Relaxed structures: Fm-3m Ag(110) on Fm-3m Li2S(110)

2 cells of Ag(110) on 1 of Li2S(110), with [001] along [1-10]; the film is strained by −2.0% and −2.0% in the plane and +2.3% along its normal. The learned potential PET-MAD placed the film on the substrate, for up to three pairs of terminations. DFT then relaxed up to 6 Å on each side of the interface, with the rest of the substrate held and the rest of the film rigid, and the same atoms of each slab alone.

The interface (Ag16Li18S9), relaxed in r2SCAN+rVV10:
43
Lattice="4.0021 0 0 0 5.6598 0 0 0 43.2" pbc="T T F"
S 0.004 0 7.503
Li 2.003 1.264 7.573
Li 2.004 4.395 7.567
S 2.002 2.831 9.432
Li 0.001 1.399 9.474
Li 0 4.262 9.475
S 0.001 0 11.48
Li 2.001 1.413 11.463
Li 2.003 4.248 11.462
Li 0 1.415 13.454
S 2.001 2.83 13.454
Li 0 4.245 13.454
S 0 0 15.455
Li 2.001 1.415 15.455
Li 2.001 4.245 15.455
Li 0 1.415 17.456
S 2.001 2.83 17.456
Li 0 4.245 17.456
S 4 5.659 19.445
Li 1.999 1.413 19.457
Li 1.999 4.246 19.457
Li 3.998 1.434 21.419
Li 3.998 4.222 21.418
S 1.996 2.828 21.489
S 3.995 5.657 23.339
Li 1.994 1.388 23.5
Li 1.994 4.274 23.491
Ag 3.992 1.421 25.546
Ag 3.992 4.209 25.541
Ag 1.991 2.815 26.881
Ag 1.991 5.644 26.963
Ag 3.991 1.401 28.44
Ag 3.991 4.225 28.439
Ag 1.99 2.813 29.889
Ag 1.99 5.642 29.913
Ag 3.991 1.397 31.385
Ag 3.991 4.227 31.385
Ag 1.988 2.814 32.847
Ag 1.988 5.644 32.847
Ag 3.987 1.395 34.362
Ag 3.987 4.225 34.362
Ag 1.984 2.81 35.742
Ag 1.984 5.64 35.742

The strained slab of Fm-3m Ag(110) alone (Ag16), relaxed in r2SCAN+rVV10:
16
Lattice="4.0021 0 0 0 5.6598 0 0 0 24" pbc="T T F"
Ag 3.989 1.393 6.903
Ag 3.988 4.222 6.901
Ag 1.988 2.806 8.284
Ag 1.99 5.636 8.284
Ag 3.994 1.39 9.805
Ag 3.99 4.22 9.804
Ag 1.991 2.805 11.264
Ag 1.991 5.634 11.263
Ag 3.99 1.392 12.742
Ag 3.99 4.222 12.742
Ag 1.987 2.809 14.204
Ag 1.987 5.639 14.204
Ag 3.987 1.39 15.72
Ag 3.987 4.22 15.72
Ag 1.983 2.805 17.099
Ag 1.983 5.635 17.099
